Relaxed crystal structures

LaNbO4 (Cmc21), relaxed in r2SCAN:
{"group": "Cmc2_1", "cell": {"a": 3.947, "b": 14.638, "c": 5.683}, "sites": [["La", "4a", 0, 0.8298, 0.455], ["Nb", "4a", 0, 0.4148, 0.0048], ["O", "4a", 0, 0.2998, 0.2135], ["O", "4a", 0, 0.3377, 0.7418], ["O", "4a", 0, 0.4682, 0.3587], ["O", "4a", 0, 0.9139, 0.0474]]}

LaNbO4 (P21), relaxed in r2SCAN:
{"group": "P2_1", "cell": {"a": 7.704, "b": 5.574, "c": 7.922, "beta": 104.4}, "sites": [["La", "2a", 0.1354, 0, 0.1567], ["La", "2a", 0.1768, 0.9604, 0.6607], ["Nb", "2a", 0.331, 0.4484, 0.4387], ["Nb", "2a", 0.3336, 0.4523, 0.9411], ["O", "2a", 0.1044, 0.2413, 0.4157], ["O", "2a", 0.1193, 0.237, 0.8872], ["O", "2a", 0.1626, 0.7114, 0.9293], ["O", "2a", 0.1818, 0.7194, 0.3996], ["O", "2a", 0.3206, 0.3691, 0.2034], ["O", "2a", 0.3406, 0.5113, 0.7079], ["O", "2a", 0.4427, 0.1159, 0.53], ["O", "2a", 0.4525, 0.1218, 0.94]]}

La2TaVO8 (Cm), relaxed in r2SCAN:
{"group": "Cm", "cell": {"a": 14.081, "b": 3.871, "c": 5.732, "beta": 92.42}, "sites": [["La", "2a", 0.8298, 0, 0.455], ["La", "2a", 0.1491, 0, 0.9357], ["Ta", "2a", 0.4094, 0, 0.0047], ["V", "2a", 0.5861, 0, 0.4857], ["O", "2a", 0.2924, 0, 0.2016], ["O", "2a", 0.6907, 0, 0.6988], ["O", "2a", 0.3311, 0, 0.7337], ["O", "2a", 0.6519, 0, 0.2474], ["O", "2a", 0.4667, 0, 0.37], ["O", "2a", 0.5287, 0, 0.8615], ["O", "2a", 0.9153, 0, 0.0557], ["O", "2a", 0.0814, 0, 0.5282]]}

La2TaNbO8 (Cm), relaxed in r2SCAN:
{"group": "Cm", "cell": {"a": 14.669, "b": 3.95, "c": 5.665, "beta": 90.14}, "sites": [["La", "2a", 0.8298, 0, 0.455], ["La", "2a", 0.1711, 0, 0.9533], ["Ta", "2a", 0.4161, 0, 0.0027], ["Nb", "2a", 0.5864, 0, 0.5027], ["O", "2a", 0.3019, 0, 0.2083], ["O", "2a", 0.7011, 0, 0.7119], ["O", "2a", 0.3389, 0, 0.7352], ["O", "2a", 0.6644, 0, 0.2401], ["O", "2a", 0.4704, 0, 0.3488], ["O", "2a", 0.5331, 0, 0.8524], ["O", "2a", 0.9151, 0, 0.0388], ["O", "2a", 0.0875, 0, 0.5414]]}

La2AcTa3O12 (Cmc21), relaxed in r2SCAN:
{"group": "Cmc2_1", "cell": {"a": 11.912, "b": 14.732, "c": 5.695}, "sites": [["Ac", "4a", 0, 0.1616, 0.011], ["La", "8b", 0.3353, 0.1721, -0.0017], ["Ta", "4a", 0, 0.4154, 0.0471], ["Ta", "8b", 0.3311, 0.4144, 0.0473], ["O", "4a", 0, 0.0871, 0.5637], ["O", "8b", 0.3339, 0.0842, 0.584], ["O", "4a", 0, 0.3016, 0.2559], ["O", "8b", 0.3323, 0.3021, 0.2498], ["O", "4a", 0, 0.3383, 0.7816], ["O", "8b", 0.3271, 0.3364, 0.7826], ["O", "4a", 0, 0.4696, 0.3904], ["O", "8b", 0.3355, 0.4701, 0.3855]]}

La2AcTaNb2O12 (Cmc21), relaxed in r2SCAN:
{"group": "Cmc2_1", "cell": {"a": 11.916, "b": 14.666, "c": 5.712}, "sites": [["Ac", "4a", 0, 0.161, 0.0093], ["La", "8b", 0.3353, 0.1709, -0.0004], ["Ta", "4a", 0, 0.415, 0.0504], ["Nb", "8b", 0.3309, 0.4142, 0.0484], ["O", "4a", 0, 0.0858, 0.5731], ["O", "8b", 0.3343, 0.0844, 0.5901], ["O", "4a", 0, 0.3009, 0.2589], ["O", "8b", 0.3319, 0.3012, 0.2529], ["O", "4a", 0, 0.3384, 0.7849], ["O", "8b", 0.3278, 0.337, 0.7869], ["O", "4a", 0, 0.4691, 0.3953], ["O", "8b", 0.334, 0.469, 0.3965]]}

La2AcTaNb2O12 (Cc), relaxed in r2SCAN:
{"group": "Cc", "cell": {"a": 11.917, "b": 14.677, "c": 5.713, "beta": 89.95}, "sites": [["Ac", "4a", -0.0004, 0.1605, 0.0132], ["La", "4a", 0.335, 0.1717, 0.996], ["La", "4a", 0.6646, 0.1714, 0.999], ["Nb", "4a", 0.0015, 0.4151, 0.0472], ["Ta", "4a", 0.3323, 0.4142, 0.0511], ["Nb", "4a", 0.6706, 0.4143, 0.0488], ["O", "4a", 0.9985, 0.0856, 0.5706], ["O", "4a", 0.3333, 0.0848, 0.5931], ["O", "4a", 0.6653, 0.0847, 0.5907], ["O", "4a", 0.9998, 0.3006, 0.2603], ["O", "4a", 0.3319, 0.3014, 0.2525], ["O", "4a", 0.666, 0.3015, 0.2532], ["O", "4a", 0.9991, 0.3388, 0.7857], ["O", "4a", 0.3266, 0.3367, 0.7864], ["O", "4a", 0.6724, 0.337, 0.7872], ["O", "4a", 0.9985, 0.4689, 0.4018], ["O", "4a", 0.3325, 0.4696, 0.3904], ["O", "4a", 0.6639, 0.4693, 0.3962]]}

La2AcTaNb2O12 (Cc), relaxed in HSEsol:
{"group": "Cc", "cell": {"a": 11.799, "b": 14.524, "c": 5.657, "beta": 89.97}, "sites": [["Ac", "4a", -0.0004, 0.1609, 0.0125], ["La", "4a", 0.3348, 0.1712, 0.9955], ["La", "4a", 0.6646, 0.1716, 0.9981], ["Nb", "4a", 0.0005, 0.415, 0.0478], ["Ta", "4a", 0.3316, 0.414, 0.0518], ["Nb", "4a", 0.6696, 0.4142, 0.0495], ["O", "4a", 0.9992, 0.0856, 0.5717], ["O", "4a", 0.3334, 0.085, 0.5939], ["O", "4a", 0.6652, 0.0847, 0.5925], ["O", "4a", 0.9998, 0.3007, 0.2593], ["O", "4a", 0.3322, 0.301, 0.2525], ["O", "4a", 0.6662, 0.3017, 0.253], ["O", "4a", 0.9994, 0.3388, 0.7856], ["O", "4a", 0.3266, 0.3361, 0.7862], ["O", "4a", 0.6724, 0.3367, 0.7879], ["O", "4a", 0.9986, 0.4686, 0.4017], ["O", "4a", 0.3331, 0.4688, 0.3919], ["O", "4a", 0.6648, 0.469, 0.3961]]}
